Relaxed structures: I4/mcm Nb5Si3(100) on P4/nmm Ta2Se(001)

2 cells of Nb5Si3(100) on 9 of Ta2Se(001), with [001] along [100]; the film is strained by +0.7% and +0.0% in the plane and +0.0% along its normal. The learned potential PET-MAD placed the film on the substrate, for up to three pairs of terminations. DFT then relaxed up to 6 Å on each side of the interface, with the rest of the substrate held and the rest of the film rigid, and the same atoms of each slab alone.

The interface (60 Nb, 36 Se, 36 Si and 72 Ta atoms), relaxed in r2SCAN+rVV10:
204
Lattice="10.0992 0 0 0 10.0992 0 0 0 46.08" pbc="T T F"
Se 3.364 1.685 6.556
Se 6.73 1.685 6.556
Se 10.097 1.685 6.556
Se 3.364 5.052 6.556
Se 6.73 5.052 6.556
Se 10.097 5.052 6.556
Se 3.364 8.418 6.556
Se 6.73 8.418 6.556
Se 10.097 8.418 6.556
Ta 1.68 3.363 7.765
Ta 5.046 3.363 7.765
Ta 8.413 3.363 7.765
Ta 1.68 6.73 7.765
Ta 5.046 6.73 7.765
Ta 8.413 6.73 7.765
Ta 1.68 10.096 7.765
Ta 5.046 10.096 7.765
Ta 8.413 10.096 7.765
Ta 0.001 1.684 9.368
Ta 3.367 1.684 9.368
Ta 6.734 1.684 9.368
Ta 0.001 5.05 9.368
Ta 3.367 5.05 9.368
Ta 6.734 5.05 9.368
Ta 0.001 8.416 9.368
Ta 3.367 8.416 9.368
Ta 6.734 8.416 9.368
Ta 1.683 0 10.886
Ta 5.05 0 10.886
Ta 8.416 0 10.886
Ta 1.683 3.366 10.886
Ta 5.05 3.366 10.886
Ta 8.416 3.366 10.886
Ta 1.683 6.733 10.886
Ta 5.05 6.733 10.886
Ta 8.416 6.733 10.886
Ta 0 1.683 12.514
Ta 3.366 1.683 12.514
Ta 6.733 1.683 12.514
Ta 0 5.05 12.514
Ta 3.366 5.05 12.514
Ta 6.733 5.05 12.514
Ta 0 8.416 12.514
Ta 3.366 8.416 12.514
Ta 6.733 8.416 12.514
Se 1.683 0 13.726
Se 5.05 0 13.726
Se 8.416 0 13.726
Se 1.683 3.366 13.726
Se 5.05 3.366 13.726
Se 8.416 3.366 13.726
Se 1.683 6.733 13.726
Se 5.05 6.733 13.726
Se 8.416 6.733 13.726
Se 0 1.683 16.503
Se 3.366 1.683 16.503
Se 6.733 1.683 16.503
Se 0 5.05 16.503
Se 3.366 5.05 16.503
Se 6.733 5.05 16.503
Se 0 8.416 16.503
Se 3.366 8.416 16.503
Se 6.733 8.416 16.503
Ta 1.683 0 17.716
Ta 5.05 0 17.716
Ta 8.416 0 17.716
Ta 1.683 3.366 17.716
Ta 5.05 3.366 17.716
Ta 8.416 3.366 17.716
Ta 1.683 6.733 17.716
Ta 5.05 6.733 17.716
Ta 8.416 6.733 17.716
Ta 0 1.683 19.343
Ta 3.366 1.683 19.343
Ta 6.733 1.683 19.343
Ta 0 5.05 19.343
Ta 3.366 5.05 19.343
Ta 6.733 5.05 19.343
Ta 0 8.416 19.343
Ta 3.366 8.416 19.343
Ta 6.733 8.416 19.343
Ta 1.701 0.026 20.847
Ta 8.399 0.026 20.847
Ta 1.706 6.722 20.839
Ta 8.394 6.722 20.838
Ta 5.05 0.014 20.852
Ta 1.709 3.388 20.873
Ta 5.05 3.397 20.922
Ta 8.391 3.388 20.873
Ta 5.05 6.712 20.933
Ta 0.001 8.502 22.385
Ta 0 1.758 22.508
Ta 0.001 4.953 22.475
Ta 3.348 8.389 22.52
Ta 6.752 8.391 22.519
Ta 3.375 1.803 22.57
Ta 6.727 1.804 22.571
Ta 3.402 5.042 22.715
Ta 6.699 5.041 22.713
Se 1.559 6.735 23.558
Se 8.541 6.735 23.554
Se 5.05 10.065 23.565
Se 1.682 0.059 23.662
Se 8.419 0.061 23.663
Se 1.643 3.347 23.876
Se 8.457 3.348 23.877
Se 5.052 6.747 24.009
Se 5.051 3.41 24.059
Nb 0.009 1.205 25.684
Nb 5.057 1.319 25.759
Nb 2.745 6.901 25.758
Nb 7.369 6.901 25.76
Si 1.274 9.065 26.425
Si 8.842 9.065 26.425
Si 3.776 9.193 26.379
Si 6.34 9.193 26.379
Nb 1.272 4.056 26.465
Nb 3.792 4.098 26.502
Nb 6.325 4.096 26.499
Nb 8.844 4.056 26.466
Nb 2.495 1.253 27.177
Nb 7.622 1.253 27.177
Nb 0.008 6.882 27.192
Nb 5.058 6.994 27.243
Si 0.009 2.412 28.07
Si 5.059 2.435 28.126
Si 2.497 5.759 28.092
Si 7.618 5.758 28.092
Nb 2.559 8.378 28.637
Nb 7.558 8.378 28.637
Nb 0.008 9.895 28.611
Nb 5.058 9.916 28.633
Nb 2.527 3.335 29.24
Nb 7.589 3.334 29.24
Nb 0.009 4.86 29.236
Nb 5.058 4.851 29.254
Si 2.539 0.715 29.778
Si 7.575 0.715 29.778
Si 0.009 7.474 29.771
Si 5.059 7.476 29.804
Nb 0.007 1.884 30.667
Nb 5.056 1.891 30.68
Nb 2.535 6.301 30.675
Nb 7.585 6.301 30.675
Si 1.271 4.095 31.441
Si 3.796 4.095 31.443
Si 6.32 4.095 31.441
Si 8.845 4.095 31.443
Nb 1.271 9.144 31.444
Nb 3.796 9.144 31.442
Nb 6.321 9.144 31.444
Nb 8.845 9.144 31.442
Nb 2.528 1.888 32.207
Nb 7.578 1.888 32.207
Nb 0.014 6.303 32.209
Nb 5.063 6.303 32.209
Si 0.005 0.702 33.092
Si 5.055 0.702 33.092
Si 2.536 7.488 33.093
Si 7.586 7.488 33.093
Nb 0.009 3.321 33.64
Nb 5.058 3.321 33.64
Nb 2.533 4.87 33.638
Nb 7.583 4.87 33.638
Nb 0.01 8.368 34.261
Nb 5.059 8.368 34.261
Nb 2.532 9.922 34.261
Nb 7.582 9.922 34.261
Si 2.536 2.439 34.783
Si 7.585 2.439 34.783
Si 0.007 5.751 34.784
Si 5.056 5.751 34.784
Nb 0.013 1.273 35.67
Nb 5.062 1.273 35.67
Nb 2.532 6.917 35.674
Nb 7.581 6.917 35.674
Nb 1.27 4.095 36.422
Nb 3.795 4.097 36.424
Nb 6.319 4.095 36.422
Nb 8.844 4.097 36.424
Si 1.271 9.144 36.482
Si 3.797 9.144 36.48
Si 6.32 9.144 36.482
Si 8.846 9.144 36.48
Nb 2.537 1.298 37.156
Nb 7.586 1.298 37.156
Nb 0.007 6.891 37.157
Nb 5.057 6.891 37.157
Si 0.007 2.496 38.127
Si 5.056 2.496 38.127
Si 2.53 5.69 38.132
Si 7.58 5.69 38.132
Nb 2.536 8.298 38.662
Nb 7.586 8.298 38.662
Nb 0.008 9.988 38.666
Nb 5.058 9.988 38.666
Nb 2.526 3.171 39.084
Nb 7.576 3.171 39.084
Nb 0.011 5.021 39.088
Nb 5.06 5.021 39.088
Si 2.529 0.592 39.689
Si 7.579 0.592 39.689
Si 0.005 7.595 39.693
Si 5.055 7.595 39.693

The strained slab of I4/mcm Nb5Si3(100) alone (60 Nb and 36 Si atoms), relaxed in r2SCAN+rVV10:
96
Lattice="10.0992 0 0 0 10.0992 0 0 0 26.88" pbc="T T F"
Nb 0.012 1.498 6.506
Nb 5.062 1.498 6.506
Nb 2.537 7 6.506
Nb 7.587 7 6.506
Si 1.275 9.299 6.953
Si 3.799 9.299 6.953
Si 6.324 9.299 6.953
Si 8.849 9.299 6.953
Nb 1.275 4.249 7.2
Nb 3.8 4.249 7.203
Nb 6.324 4.249 7.2
Nb 8.849 4.249 7.203
Nb 2.537 1.399 7.832
Nb 7.586 1.399 7.832
Nb 0.012 7.099 7.833
Nb 5.061 7.099 7.833
Si 0.012 2.581 8.801
Si 5.062 2.581 8.801
Si 2.536 5.917 8.801
Si 7.586 5.917 8.801
Nb 2.537 8.538 9.234
Nb 7.587 8.538 9.234
Nb 0.012 10.059 9.234
Nb 5.061 10.059 9.234
Nb 2.536 3.491 9.921
Nb 7.586 3.491 9.921
Nb 0.012 5.007 9.921
Nb 5.061 5.007 9.921
Si 2.535 0.862 10.421
Si 7.585 0.862 10.421
Si 0.013 7.636 10.422
Si 5.062 7.636 10.422
Nb 0.01 2.031 11.348
Nb 5.059 2.031 11.348
Nb 2.538 6.467 11.349
Nb 7.588 6.467 11.349
Si 1.274 4.249 12.097
Si 3.799 4.249 12.099
Si 6.323 4.249 12.097
Si 8.848 4.249 12.099
Nb 1.274 9.298 12.1
Nb 3.799 9.298 12.098
Nb 6.324 9.298 12.1
Nb 8.848 9.298 12.098
Nb 2.531 2.042 12.863
Nb 7.581 2.042 12.863
Nb 0.017 6.457 12.865
Nb 5.067 6.457 12.865
Si 0.009 0.856 13.748
Si 5.058 0.856 13.748
Si 2.539 7.642 13.749
Si 7.589 7.642 13.749
Nb 0.012 3.475 14.296
Nb 5.061 3.475 14.296
Nb 2.536 5.024 14.293
Nb 7.586 5.024 14.293
Nb 0.013 8.522 14.917
Nb 5.062 8.522 14.917
Nb 2.535 10.076 14.917
Nb 7.585 10.076 14.917
Si 2.539 2.593 15.439
Si 7.588 2.593 15.439
Si 0.01 5.905 15.44
Si 5.059 5.905 15.44
Nb 0.016 1.427 16.326
Nb 5.065 1.427 16.326
Nb 2.535 7.071 16.33
Nb 7.584 7.071 16.33
Nb 1.273 4.248 17.078
Nb 6.322 4.248 17.078
Nb 3.798 4.251 17.08
Nb 8.847 4.251 17.08
Si 1.274 9.298 17.138
Si 3.8 9.298 17.136
Si 6.323 9.298 17.138
Si 8.849 9.298 17.136
Nb 2.54 1.452 17.812
Nb 7.59 1.452 17.812
Nb 0.01 7.045 17.813
Nb 5.06 7.045 17.813
Si 0.01 2.65 18.783
Si 5.059 2.65 18.783
Si 2.533 5.844 18.788
Si 7.583 5.844 18.788
Nb 0.011 0.043 19.322
Nb 5.061 0.043 19.322
Nb 2.539 8.452 19.318
Nb 7.589 8.452 19.318
Nb 2.53 3.325 19.739
Nb 7.579 3.325 19.739
Nb 0.014 5.175 19.743
Nb 5.064 5.175 19.743
Si 2.532 0.746 20.345
Si 7.582 0.746 20.345
Si 0.008 7.749 20.349
Si 5.058 7.749 20.349

The interface (60 Nb, 36 Se, 36 Si and 72 Ta atoms), relaxed in r2SCAN+rVV10:
204
Lattice="10.0992 0 0 0 10.0992 0 0 0 48" pbc="T T F"
Se 3.364 1.685 7.358
Se 6.73 1.685 7.358
Se 10.097 1.685 7.358
Se 3.364 5.052 7.358
Se 6.73 5.052 7.358
Se 10.097 5.052 7.358
Se 3.364 8.418 7.358
Se 6.73 8.418 7.358
Se 10.097 8.418 7.358
Ta 1.68 3.363 8.567
Ta 5.046 3.363 8.567
Ta 8.413 3.363 8.567
Ta 1.68 6.73 8.567
Ta 5.046 6.73 8.567
Ta 8.413 6.73 8.567
Ta 1.68 10.096 8.567
Ta 5.046 10.096 8.567
Ta 8.413 10.096 8.567
Ta 0.001 1.684 10.169
Ta 3.367 1.684 10.169
Ta 6.734 1.684 10.169
Ta 0.001 5.05 10.169
Ta 3.367 5.05 10.169
Ta 6.734 5.05 10.169
Ta 0.001 8.416 10.169
Ta 3.367 8.416 10.169
Ta 6.734 8.416 10.169
Ta 1.683 0 11.688
Ta 5.05 0 11.688
Ta 8.416 0 11.688
Ta 1.683 3.366 11.688
Ta 5.05 3.366 11.688
Ta 8.416 3.366 11.688
Ta 1.683 6.733 11.688
Ta 5.05 6.733 11.688
Ta 8.416 6.733 11.688
Ta 0 1.683 13.315
Ta 3.366 1.683 13.315
Ta 6.733 1.683 13.315
Ta 0 5.05 13.315
Ta 3.366 5.05 13.315
Ta 6.733 5.05 13.315
Ta 0 8.416 13.315
Ta 3.366 8.416 13.315
Ta 6.733 8.416 13.315
Se 1.683 0 14.528
Se 5.05 0 14.528
Se 8.416 0 14.528
Se 1.683 3.366 14.528
Se 5.05 3.366 14.528
Se 8.416 3.366 14.528
Se 1.683 6.733 14.528
Se 5.05 6.733 14.528
Se 8.416 6.733 14.528
Se 0 1.683 17.305
Se 3.366 1.683 17.305
Se 6.733 1.683 17.305
Se 0 5.05 17.305
Se 3.366 5.05 17.305
Se 6.733 5.05 17.305
Se 0 8.416 17.305
Se 3.366 8.416 17.305
Se 6.733 8.416 17.305
Ta 1.683 0 18.518
Ta 5.05 0 18.518
Ta 8.416 0 18.518
Ta 1.683 3.366 18.518
Ta 5.05 3.366 18.518
Ta 8.416 3.366 18.518
Ta 1.683 6.733 18.518
Ta 5.05 6.733 18.518
Ta 8.416 6.733 18.518
Ta 0 1.683 20.145
Ta 3.366 1.683 20.145
Ta 6.733 1.683 20.145
Ta 0 5.05 20.145
Ta 3.366 5.05 20.145
Ta 6.733 5.05 20.145
Ta 0 8.416 20.145
Ta 3.366 8.416 20.145
Ta 6.733 8.416 20.145
Ta 1.682 3.362 21.643
Ta 1.681 0.009 21.673
Ta 5.06 3.366 21.674
Ta 8.404 3.365 21.676
Ta 1.681 6.744 21.651
Ta 5.054 6.758 21.706
Ta 8.408 6.755 21.706
Ta 5.037 10.079 21.671
Ta 8.427 10.079 21.67
Ta 0.015 1.66 23.239
Ta 3.352 1.659 23.238
Ta 6.726 1.708 23.289
Ta 3.426 5.004 23.257
Ta 10.032 5.007 23.258
Ta 6.726 5.082 23.363
Ta 6.732 8.45 23.38
Ta 0.114 8.491 23.465
Ta 3.228 8.51 23.458
Se 1.682 6.514 24.353
Se 5.046 0.082 24.465
Se 8.416 0.093 24.451
Se 1.684 3.241 24.473
Se 5.053 3.375 24.544
Se 8.405 3.374 24.543
Se 4.933 6.793 24.591
Se 8.495 6.785 24.611
Se 1.646 9.729 25.315
Nb 6.673 7.252 26.575
Nb 4.132 8.833 26.566
Nb 9.18 8.823 26.572
Nb 1.605 7.368 26.709
Si 4.15 1.217 27.344
Si 9.159 1.211 27.349
Si 6.657 4.817 27.274
Si 1.601 4.853 27.312
Nb 1.607 0.195 27.979
Nb 6.655 0.202 28.018
Nb 4.116 5.865 28.032
Nb 9.194 5.863 28.036
Nb 5.395 3.032 28.743
Nb 7.913 3.03 28.745
Si 5.402 8.081 28.745
Nb 0.34 3.037 28.756
Nb 2.87 3.038 28.754
Si 0.325 8.095 28.815
Si 2.888 8.093 28.812
Si 7.912 8.084 28.755
Nb 6.655 5.942 29.645
Nb 4.135 0.118 29.671
Nb 9.177 0.119 29.675
Nb 1.607 5.949 29.67
Si 1.605 1.384 30.427
Si 6.654 1.38 30.427
Si 4.131 4.679 30.432
Si 9.178 4.679 30.434
Nb 4.144 7.3 30.997
Nb 9.166 7.299 31
Nb 1.605 8.865 31.011
Nb 6.652 8.853 30.981
Nb 4.126 2.262 31.608
Nb 9.18 2.262 31.608
Nb 1.604 3.797 31.613
Nb 6.653 3.803 31.61
Si 1.607 6.423 32.175
Si 6.657 6.423 32.175
Si 4.125 9.736 32.176
Si 9.174 9.736 32.176
Nb 1.6 0.822 33.061
Nb 6.649 0.822 33.061
Nb 4.132 5.238 33.059
Nb 9.182 5.238 33.059
Si 0.341 3.031 33.825
Si 2.866 3.031 33.823
Si 5.391 3.031 33.825
Si 7.915 3.031 33.823
Nb 0.341 8.08 33.824
Nb 2.866 8.08 33.826
Nb 5.391 8.08 33.824
Nb 7.915 8.08 33.826
Nb 4.123 0.823 34.589
Nb 9.173 0.823 34.589
Nb 1.609 5.238 34.591
Nb 6.659 5.238 34.591
Si 4.131 6.423 35.475
Si 9.181 6.423 35.475
Si 1.601 9.737 35.474
Si 6.65 9.737 35.474
Nb 1.604 2.261 36.033
Nb 6.654 2.261 36.033
Nb 4.128 3.804 36.031
Nb 9.178 3.804 36.031
Nb 1.606 7.293 36.621
Nb 6.656 7.293 36.621
Nb 4.13 8.87 36.619
Nb 9.179 8.87 36.619
Si 4.133 1.374 37.218
Si 9.182 1.374 37.218
Si 1.602 4.689 37.22
Si 6.652 4.689 37.22
Nb 1.607 0.162 37.994
Nb 6.657 0.162 37.994
Nb 4.127 5.901 37.995
Nb 9.177 5.901 37.995
Si 0.341 8.08 38.769
Si 2.867 8.079 38.77
Si 5.391 8.08 38.769
Si 7.916 8.079 38.77
Nb 0.341 3.033 38.888
Nb 2.866 3.029 38.883
Nb 5.391 3.033 38.888
Nb 7.916 3.029 38.883
Nb 4.129 0.155 39.646
Nb 9.179 0.155 39.646
Nb 1.603 5.91 39.649
Nb 6.652 5.91 39.649
Si 1.599 1.227 40.416
Si 6.648 1.227 40.416
Si 4.122 4.836 40.415
Si 9.172 4.836 40.415
Nb 4.127 7.352 40.859
Nb 9.176 7.352 40.859
Nb 1.601 8.804 40.856
Nb 6.65 8.804 40.856

The strained slab of I4/mcm Nb5Si3(100) alone (60 Nb and 36 Si atoms), relaxed in r2SCAN+rVV10:
96
Lattice="10.0992 0 0 0 10.0992 0 0 0 28" pbc="T T F"
Nb 1.584 7.335 6.949
Nb 6.634 7.335 6.949
Nb 4.108 8.867 6.949
Nb 9.158 8.867 6.949
Si 4.111 1.265 7.413
Si 9.16 1.265 7.413
Si 1.585 4.838 7.412
Si 6.635 4.838 7.412
Nb 1.586 0.192 8.155
Nb 6.636 0.192 8.155
Nb 4.109 5.912 8.154
Nb 9.159 5.912 8.154
Nb 0.322 3.053 8.928
Nb 2.847 3.05 8.93
Nb 5.372 3.053 8.928
Nb 7.896 3.05 8.93
Si 0.322 8.102 9.028
Si 2.847 8.101 9.029
Si 5.372 8.102 9.028
Si 7.896 8.101 9.029
Nb 4.109 0.166 9.82
Nb 9.159 0.166 9.82
Nb 1.583 5.938 9.82
Nb 6.633 5.938 9.82
Si 1.584 1.393 10.594
Si 6.633 1.393 10.594
Si 4.109 4.711 10.593
Si 9.158 4.711 10.593
Nb 4.11 7.316 11.196
Nb 9.159 7.316 11.196
Nb 1.584 8.887 11.195
Nb 6.634 8.887 11.195
Nb 4.109 2.292 11.777
Nb 9.159 2.292 11.777
Nb 1.584 3.811 11.777
Nb 6.634 3.811 11.777
Si 1.588 6.445 12.35
Si 6.638 6.445 12.35
Si 4.106 9.758 12.351
Si 9.155 9.758 12.351
Nb 1.581 0.844 13.236
Nb 6.63 0.844 13.236
Nb 4.113 5.26 13.234
Nb 9.163 5.26 13.234
Si 0.322 3.052 14
Si 2.847 3.052 13.998
Si 5.372 3.052 14
Si 7.896 3.052 13.998
Nb 0.322 8.101 13.999
Nb 2.847 8.101 14.001
Nb 5.372 8.101 13.999
Nb 7.897 8.101 14.001
Nb 4.104 0.845 14.764
Nb 9.154 0.845 14.764
Nb 1.59 5.259 14.766
Nb 6.64 5.259 14.766
Si 1.582 9.758 15.649
Si 6.631 9.758 15.649
Si 4.112 6.445 15.65
Si 9.162 6.445 15.65
Nb 1.585 2.283 16.208
Nb 6.635 2.283 16.208
Nb 4.109 3.825 16.206
Nb 9.159 3.825 16.206
Nb 1.587 7.314 16.796
Nb 6.637 7.314 16.796
Nb 4.111 8.891 16.794
Nb 9.16 8.891 16.794
Si 4.114 1.395 17.393
Si 9.163 1.395 17.393
Si 1.583 4.711 17.395
Si 6.633 4.711 17.395
Nb 1.589 0.183 18.169
Nb 6.638 0.183 18.169
Nb 4.108 5.922 18.17
Nb 9.158 5.922 18.17
Si 0.322 8.102 18.944
Si 2.848 8.101 18.945
Si 5.372 8.102 18.944
Si 7.897 8.101 18.945
Nb 0.322 3.054 19.063
Nb 2.848 3.05 19.058
Nb 5.372 3.054 19.063
Nb 7.897 3.05 19.058
Nb 4.11 0.177 19.822
Nb 9.16 0.177 19.822
Nb 1.584 5.932 19.824
Nb 6.634 5.932 19.824
Si 1.58 1.248 20.591
Si 6.629 1.248 20.591
Si 4.103 4.857 20.59
Si 9.153 4.857 20.59
Nb 4.108 7.373 21.034
Nb 9.158 7.373 21.034
Nb 1.582 8.825 21.031
Nb 6.631 8.825 21.031

The interface (60 Nb, 36 Se, 36 Si and 72 Ta atoms), relaxed in r2SCAN+rVV10:
204
Lattice="10.0992 0 0 0 10.0992 0 0 0 46.08" pbc="T T F"
Se 3.364 1.685 6.527
Se 6.73 1.685 6.527
Se 10.097 1.685 6.527
Se 3.364 5.052 6.527
Se 6.73 5.052 6.527
Se 10.097 5.052 6.527
Se 3.364 8.418 6.527
Se 6.73 8.418 6.527
Se 10.097 8.418 6.527
Ta 1.68 3.363 7.736
Ta 5.046 3.363 7.736
Ta 8.413 3.363 7.736
Ta 1.68 6.73 7.736
Ta 5.046 6.73 7.736
Ta 8.413 6.73 7.736
Ta 1.68 10.096 7.736
Ta 5.046 10.096 7.736
Ta 8.413 10.096 7.736
Ta 0.001 1.684 9.338
Ta 3.367 1.684 9.338
Ta 6.734 1.684 9.338
Ta 0.001 5.05 9.338
Ta 3.367 5.05 9.338
Ta 6.734 5.05 9.338
Ta 0.001 8.416 9.338
Ta 3.367 8.416 9.338
Ta 6.734 8.416 9.338
Ta 1.683 0 10.857
Ta 5.05 0 10.857
Ta 8.416 0 10.857
Ta 1.683 3.366 10.857
Ta 5.05 3.366 10.857
Ta 8.416 3.366 10.857
Ta 1.683 6.733 10.857
Ta 5.05 6.733 10.857
Ta 8.416 6.733 10.857
Ta 0 1.683 12.484
Ta 3.366 1.683 12.484
Ta 6.733 1.683 12.484
Ta 0 5.05 12.484
Ta 3.366 5.05 12.484
Ta 6.733 5.05 12.484
Ta 0 8.416 12.484
Ta 3.366 8.416 12.484
Ta 6.733 8.416 12.484
Se 1.683 0 13.697
Se 5.05 0 13.697
Se 8.416 0 13.697
Se 1.683 3.366 13.697
Se 5.05 3.366 13.697
Se 8.416 3.366 13.697
Se 1.683 6.733 13.697
Se 5.05 6.733 13.697
Se 8.416 6.733 13.697
Se 0 1.683 16.474
Se 3.366 1.683 16.474
Se 6.733 1.683 16.474
Se 0 5.05 16.474
Se 3.366 5.05 16.474
Se 6.733 5.05 16.474
Se 0 8.416 16.474
Se 3.366 8.416 16.474
Se 6.733 8.416 16.474
Ta 1.683 0 17.687
Ta 5.05 0 17.687
Ta 8.416 0 17.687
Ta 1.683 3.366 17.687
Ta 5.05 3.366 17.687
Ta 8.416 3.366 17.687
Ta 1.683 6.733 17.687
Ta 5.05 6.733 17.687
Ta 8.416 6.733 17.687
Ta 0 1.683 19.314
Ta 3.366 1.683 19.314
Ta 6.733 1.683 19.314
Ta 0 5.05 19.314
Ta 3.366 5.05 19.314
Ta 6.733 5.05 19.314
Ta 0 8.416 19.314
Ta 3.366 8.416 19.314
Ta 6.733 8.416 19.314
Ta 1.691 3.392 20.844
Ta 5.043 3.392 20.843
Ta 8.416 3.379 20.785
Ta 1.687 10.09 20.809
Ta 5.047 10.089 20.811
Ta 8.416 10.079 20.845
Ta 1.698 6.727 20.877
Ta 5.036 6.727 20.877
Ta 8.416 6.738 20.859
Ta 0.003 1.667 22.406
Ta 3.367 1.739 22.449
Ta 6.732 1.665 22.408
Ta 0.034 5.097 22.477
Ta 6.701 5.096 22.475
Ta 3.368 8.389 22.514
Ta 0.016 8.395 22.553
Ta 6.718 8.397 22.557
Ta 3.368 5.099 22.713
Se 8.416 3.356 23.53
Se 1.708 0.029 23.63
Se 5.025 0.029 23.636
Se 1.629 3.366 23.728
Se 5.107 3.365 23.725
Se 8.418 10.089 23.732
Se 8.417 6.735 23.81
Se 1.681 6.795 23.973
Se 5.058 6.796 23.974
Si 0.881 0.516 26.039
Si 5.903 0.515 26.036
Si 8.441 3.543 26.044
Si 3.39 3.683 26.003
Nb 3.389 6.314 26.324
Nb 8.442 6.162 26.525
Nb 0.84 7.937 26.499
Nb 5.942 7.938 26.497
Nb 8.444 1.154 27.004
Nb 3.39 1.272 27.006
Nb 0.802 2.88 26.976
Nb 5.981 2.877 26.977
Si 0.886 5.484 27.544
Si 5.897 5.482 27.542
Si 8.44 8.647 27.546
Si 3.392 8.714 27.516
Nb 3.392 4.318 28.486
Nb 8.441 4.287 28.546
Nb 0.874 9.872 28.506
Nb 5.909 9.871 28.504
Si 7.176 2.032 29.181
Si 9.707 2.033 29.181
Si 2.132 2.059 29.166
Si 4.652 2.058 29.166
Nb 2.131 7.096 29.219
Nb 4.653 7.096 29.218
Nb 7.177 7.082 29.257
Nb 9.706 7.083 29.257
Nb 0.877 4.251 29.988
Nb 5.907 4.251 29.988
Nb 3.392 9.943 29.977
Nb 8.441 9.928 29.987
Si 3.393 5.443 30.876
Si 8.442 5.437 30.901
Si 0.875 8.745 30.887
Si 5.908 8.745 30.886
Nb 0.867 1.268 31.404
Nb 5.917 1.268 31.404
Nb 3.392 2.817 31.402
Nb 8.441 2.817 31.402
Nb 0.868 6.315 32.025
Nb 5.918 6.315 32.025
Nb 3.391 7.869 32.026
Nb 8.44 7.869 32.026
Si 3.396 0.386 32.572
Si 8.445 0.386 32.572
Si 0.863 3.699 32.573
Si 5.913 3.699 32.573
Nb 3.388 4.884 33.458
Nb 8.438 4.884 33.458
Nb 0.871 9.3 33.456
Nb 5.921 9.3 33.456
Nb 2.13 2.042 34.221
Nb 4.654 2.042 34.223
Nb 7.179 2.042 34.221
Nb 9.704 2.042 34.223
Si 2.13 7.092 34.222
Si 4.654 7.092 34.22
Si 7.179 7.092 34.222
Si 9.704 7.092 34.22
Nb 0.862 4.884 34.986
Nb 5.912 4.884 34.986
Nb 3.397 9.299 34.988
Nb 8.447 9.299 34.988
Si 0.868 0.391 35.882
Si 5.918 0.391 35.882
Si 3.388 3.693 35.881
Si 8.438 3.693 35.881
Nb 3.391 6.322 36.395
Nb 8.441 6.322 36.395
Nb 0.866 7.865 36.395
Nb 5.915 7.865 36.395
Nb 3.397 1.283 37.081
Nb 8.447 1.283 37.081
Nb 0.87 2.803 37.083
Nb 5.92 2.803 37.083
Si 0.872 5.435 37.526
Si 5.921 5.435 37.526
Si 3.392 8.749 37.526
Si 8.441 8.749 37.526
Nb 3.399 4.24 38.467
Nb 8.448 4.24 38.467
Nb 0.874 9.944 38.468
Nb 5.923 9.944 38.468
Nb 4.651 7.086 39.149
Nb 9.701 7.086 39.149
Nb 2.13 7.098 39.151
Nb 7.18 7.098 39.151
Si 2.135 2.042 39.376
Si 4.659 2.042 39.379
Si 7.185 2.042 39.376
Si 9.709 2.042 39.379
Nb 0.873 4.37 39.799
Nb 5.922 4.37 39.799
Nb 3.397 9.813 39.798
Nb 8.446 9.813 39.798

The strained slab of I4/mcm Nb5Si3(100) alone (60 Nb and 36 Si atoms), relaxed in r2SCAN+rVV10:
96
Lattice="10.0992 0 0 0 10.0992 0 0 0 26.88" pbc="T T F"
Si 0.875 0.53 6.471
Si 5.926 0.529 6.471
Si 3.401 3.625 6.471
Si 8.45 3.625 6.471
Nb 3.401 6.212 7.146
Nb 8.45 6.212 7.146
Nb 0.875 8.043 7.146
Nb 5.925 8.042 7.146
Nb 3.401 1.259 7.497
Nb 8.451 1.259 7.497
Nb 0.876 2.896 7.497
Nb 5.926 2.896 7.497
Si 0.876 5.529 8.106
Si 5.925 5.529 8.106
Si 3.4 8.725 8.106
Si 8.45 8.725 8.106
Nb 3.401 4.34 9.03
Nb 8.451 4.34 9.03
Nb 0.876 9.915 9.03
Nb 5.925 9.915 9.03
Si 2.138 2.078 9.705
Si 4.663 2.078 9.705
Si 7.188 2.077 9.705
Si 9.713 2.078 9.705
Nb 2.138 7.127 9.812
Nb 4.663 7.127 9.812
Nb 7.188 7.127 9.812
Nb 9.713 7.127 9.812
Nb 0.877 4.276 10.544
Nb 5.926 4.276 10.544
Nb 3.401 9.979 10.543
Nb 8.45 9.979 10.543
Si 3.401 5.464 11.438
Si 8.451 5.464 11.438
Si 0.875 8.791 11.437
Si 5.925 8.791 11.437
Nb 0.876 1.304 11.959
Nb 5.926 1.304 11.959
Nb 3.401 2.852 11.957
Nb 8.45 2.852 11.957
Nb 0.877 6.351 12.58
Nb 5.927 6.351 12.58
Nb 3.399 7.904 12.581
Nb 8.449 7.904 12.581
Si 3.404 0.421 13.126
Si 8.454 0.421 13.126
Si 0.872 3.734 13.128
Si 5.922 3.734 13.128
Nb 3.397 4.919 14.013
Nb 8.446 4.919 14.013
Nb 0.88 9.335 14.011
Nb 5.929 9.335 14.011
Nb 2.138 2.077 14.776
Nb 4.663 2.077 14.778
Nb 7.188 2.077 14.776
Nb 9.713 2.077 14.778
Si 2.138 7.128 14.777
Si 4.663 7.127 14.775
Si 7.188 7.128 14.777
Si 9.713 7.127 14.775
Nb 0.871 4.92 15.54
Nb 5.92 4.92 15.54
Nb 3.406 9.335 15.543
Nb 8.456 9.335 15.543
Si 0.877 0.427 16.437
Si 5.927 0.427 16.437
Si 3.397 3.729 16.436
Si 8.446 3.729 16.436
Nb 3.4 6.358 16.95
Nb 8.449 6.358 16.95
Nb 0.875 7.901 16.95
Nb 5.924 7.901 16.95
Nb 3.406 1.319 17.636
Nb 8.456 1.319 17.636
Nb 0.879 2.839 17.637
Nb 5.929 2.839 17.637
Si 0.881 5.471 18.081
Si 5.93 5.471 18.081
Si 3.401 8.785 18.081
Si 8.45 8.785 18.081
Nb 3.407 4.276 19.022
Nb 8.457 4.276 19.022
Nb 0.883 9.98 19.023
Nb 5.932 9.98 19.023
Nb 2.139 7.133 19.706
Nb 4.66 7.122 19.704
Nb 7.189 7.133 19.706
Nb 9.71 7.122 19.704
Si 2.144 2.078 19.93
Si 4.668 2.078 19.934
Si 7.194 2.078 19.93
Si 9.717 2.078 19.934
Nb 0.882 4.405 20.354
Nb 5.931 4.405 20.354
Nb 3.405 9.849 20.353
Nb 8.455 9.849 20.353
